Relaxed surfaces of Bi4Y2Mg2CuNi (R3m)

Miller indices refer to the conventional cell with roughly a = 4.3 Å, c = 43.5 Å. A slab's termination, or an adsorbate's site, needn't be the most stable one. Unless it was free, the lattice is the bulk crystal's, which may come from another functional.

A (01-15) slab (12 Bi, 3 Cu, 6 Mg, 3 Ni and 6 Y atoms), relaxed in r2SCAN+rVV10 with the first 13 atoms held:
30
Lattice="4.4039 0 0 2.202 16.0321 0 0 0 26.4767" pbc="T T F"
Mg 4.404 7.703 11.151
Bi 2.202 5.73 11.684
Cu 2.202 12.467 11.824
Y 4.404 3.552 12.128
Bi 2.202 1.331 12.554
Ni 2.202 8.158 12.733
Y 2.202 15.232 13.018
Bi 4.404 12.878 13.386
Mg 2.202 10.555 13.768
Bi 4.404 8.435 14.237
Mg 2.202 6.19 14.653
Bi 4.404 4.218 15.186
Cu 4.404 10.955 15.325
Bi 4.404 7.208 7.993
Mg 2.202 8.969 8.079
Y 2.202 5.014 8.742
Bi 4.404 2.775 8.913
Ni 4.404 9.523 9.383
Y 2.202 0.629 9.607
Bi 2.202 14.375 9.846
Mg 4.404 12.224 10.122
Bi 2.202 10.038 10.777
Y 2.202 2.017 15.519
Ni 4.404 6.641 16.188
Bi 2.202 15.912 16.189
Y 4.404 13.756 16.388
Bi 2.202 11.488 16.978
Mg 4.404 9.006 17.12
Bi 2.202 6.804 17.724
Cu 2.202 9.305 18.401

A (01-15) slab (12 Bi, 3 Cu, 6 Mg, 3 Ni and 6 Y atoms), relaxed in r2SCAN+rVV10 with the first 10 atoms held:
30
Lattice="4.4039 0 0 2.202 16.0321 0 0 0 25.3884" pbc="T T F"
Mg 4.404 7.703 11.151
Bi 2.202 5.73 11.684
Cu 2.202 12.467 11.824
Y 4.404 3.552 12.128
Bi 2.202 1.331 12.554
Ni 2.202 8.158 12.733
Y 2.202 15.232 13.018
Bi 4.404 12.878 13.386
Mg 2.202 10.555 13.768
Bi 4.404 8.435 14.237
Bi 4.404 7.235 7.934
Mg 2.202 9.021 8.035
Y 2.202 5.114 8.728
Cu 4.404 14.057 8.655
Bi 4.404 2.892 8.866
Ni 4.404 9.486 9.346
Y 2.202 0.878 9.573
Bi 2.202 14.434 9.808
Mg 4.404 11.942 10.271
Bi 2.202 9.968 10.785
Mg 2.202 6.092 14.65
Cu 4.404 10.962 15.302
Bi 4.404 4.128 15.396
Y 2.202 1.933 15.549
Ni 4.404 6.687 16.213
Bi 2.202 15.822 16.185
Y 4.404 13.656 16.411
Bi 2.202 11.33 16.97
Mg 4.404 9.127 17.194
Bi 2.202 6.963 17.543

A (01-18) slab (16 Bi, 4 Cu, 8 Mg, 4 Ni and 8 Y atoms), relaxed in r2SCAN+rVV10 with the first 18 atoms held:
40
Lattice="4.4039 0 0 0 17.8903 0 0 0 27.8028" pbc="T T F"
Mg 2.202 6.903 12.285
Bi 0 9.185 12.317
Mg 2.202 11.356 12.272
Bi 0 0.38 12.414
Y 2.202 2.641 12.431
Bi 0 4.864 12.422
Bi 0 13.708 12.352
Y 2.202 16.089 12.452
Ni 0 7.04 13.925
Cu 0 11.443 13.877
Mg 0 4.734 15.423
Mg 0 9.188 15.41
Bi 2.202 7.016 15.455
Bi 2.202 11.54 15.49
Y 0 0.473 15.569
Bi 2.202 2.696 15.56
Y 0 13.921 15.59
Bi 2.202 16.102 15.552
Ni 0 11.463 8.046
Bi 2.202 2.531 9.135
Bi 2.202 7.04 9.159
Bi 2.202 11.399 9.208
Mg 0 13.869 9.173
Bi 2.202 15.92 9.163
Mg 0 9.034 9.259
Y 0 0.308 9.391
Y 0 4.776 9.376
Ni 2.202 9.17 10.783
Cu 2.202 13.658 10.763
Cu 2.202 9.303 17.033
Ni 2.202 4.811 17.11
Mg 2.202 2.329 18.42
Mg 2.202 7.03 18.378
Y 2.202 11.827 18.607
Y 2.202 16.211 18.595
Bi 0 4.729 18.679
Bi 0 0.469 18.846
Bi 0 9.472 18.759
Bi 0 13.952 18.827
Cu 0 7.076 19.749

A (01-12) slab (12 Bi, 3 Cu, 6 Mg, 3 Ni and 6 Y atoms), relaxed in r2SCAN+rVV10 with the first 14 atoms held:
30
Lattice="4.4039 0 0 0 14.9361 0 0 0 27.5343" pbc="T T F"
Mg 2.202 11.514 11.408
Y 0 4.335 11.458
Bi 2.202 2.133 12.368
Bi 0 9.721 12.389
Ni 0 12.327 12.839
Y 2.202 7.708 13.331
Mg 0 14.901 13.283
Bi 2.202 12.949 14.236
Bi 0 5.649 14.265
Cu 2.202 0.718 14.704
Y 2.202 3.685 15.216
Mg 0 10.865 15.167
Bi 0 1.483 16.126
Bi 2.202 9.072 16.147
Mg 0 11.987 8.133
Bi 2.202 10.279 8.428
Ni 2.202 12.854 9.267
Mg 2.202 0.618 9.63
Y 0 8.355 9.686
Bi 2.202 6.229 10.342
Bi 0 13.692 10.478
Cu 0 1.414 10.958
Ni 2.202 11.7 16.552
Y 0 6.992 17.013
Mg 2.202 14.291 17.153
Bi 0 12.277 17.905
Bi 2.202 5.045 18.122
Cu 0 0.026 18.512
Y 0 2.969 18.898
Bi 2.202 0.821 19.853

A (0 1 -1 11) slab (32 Bi, 8 Cu, 16 Mg, 8 Ni and 16 Y atoms), relaxed in r2SCAN+rVV10 with the first 32 atoms held:
80
Lattice="8.8079 0 0 2.202 20.3024 0 0 0 26.3596" pbc="T T F"
Bi 2.202 1.808 11.149
Bi 6.606 1.808 11.149
Y 4.404 4.144 11.615
Y 8.808 4.144 11.615
Ni 4.404 15.278 11.672
Ni 8.808 15.278 11.672
Bi 2.202 6.305 11.915
Bi 6.606 6.305 11.915
Y 4.404 8.536 12.281
Y 8.808 8.536 12.281
Cu 4.404 19.636 12.306
Cu 8.808 19.636 12.306
Bi 2.202 10.734 12.616
Bi 6.606 10.734 12.616
Mg 4.404 12.77 12.796
Mg 8.808 12.77 12.796
Bi 2.202 15.019 13.18
Bi 6.606 15.019 13.18
Mg 4.404 17.172 13.471
Mg 8.808 17.172 13.471
Bi 2.202 19.483 13.914
Bi 6.606 19.483 13.914
Y 2.202 1.517 14.38
Y 6.606 1.517 14.38
Ni 2.202 12.651 14.437
Ni 6.606 12.651 14.437
Bi 4.404 3.678 14.68
Bi 8.808 3.678 14.68
Y 2.202 5.909 15.046
Y 6.606 5.909 15.046
Cu 2.202 17.009 15.071
Cu 6.606 17.009 15.071
Bi 8.814 0.146 7.652
Mg 2.081 2.424 8.062
Mg 6.728 2.417 8.061
Bi 4.406 4.379 8.198
Bi 8.804 4.549 8.383
Y 2.205 6.708 8.923
Y 6.602 6.714 8.917
Bi 4.406 8.934 8.997
Bi 8.806 8.938 9
Ni 2.203 18.207 9.033
Ni 6.606 17.798 9.272
Cu 4.405 2.108 9.593
Cu 8.808 2.054 9.585
Y 2.198 11.117 9.59
Y 6.61 11.135 9.608
Bi 4.387 13.395 9.733
Bi 8.824 13.398 9.735
Mg 6.605 15.306 10.139
Mg 2.203 15.394 10.089
Bi 4.341 17.651 10.347
Bi 8.871 17.651 10.347
Mg 6.606 19.862 10.738
Mg 2.202 19.978 10.721
Bi 4.353 8.085 15.277
Bi 8.858 8.082 15.274
Mg 6.605 10.098 15.448
Mg 2.202 10.163 15.631
Bi 4.403 12.306 16.083
Bi 8.809 12.303 16.082
Mg 2.202 14.6 16.112
Mg 6.605 14.597 16.107
Bi 4.408 16.947 16.812
Bi 8.804 16.938 16.811
Y 2.189 19.288 17.028
Y 6.618 19.292 17.032
Ni 4.655 9.889 17.07
Ni 8.556 9.886 17.067
Cu 8.806 14.445 17.502
Cu 4.406 14.453 17.5
Bi 2.202 1.048 17.588
Bi 6.606 1.076 17.588
Y 4.362 3.338 17.699
Y 8.849 3.335 17.703
Mg 4.489 7.29 18.036
Mg 8.724 7.291 18.036
Bi 6.607 5.365 18.284
Bi 2.201 5.499 18.337
Bi 6.606 9.641 18.621
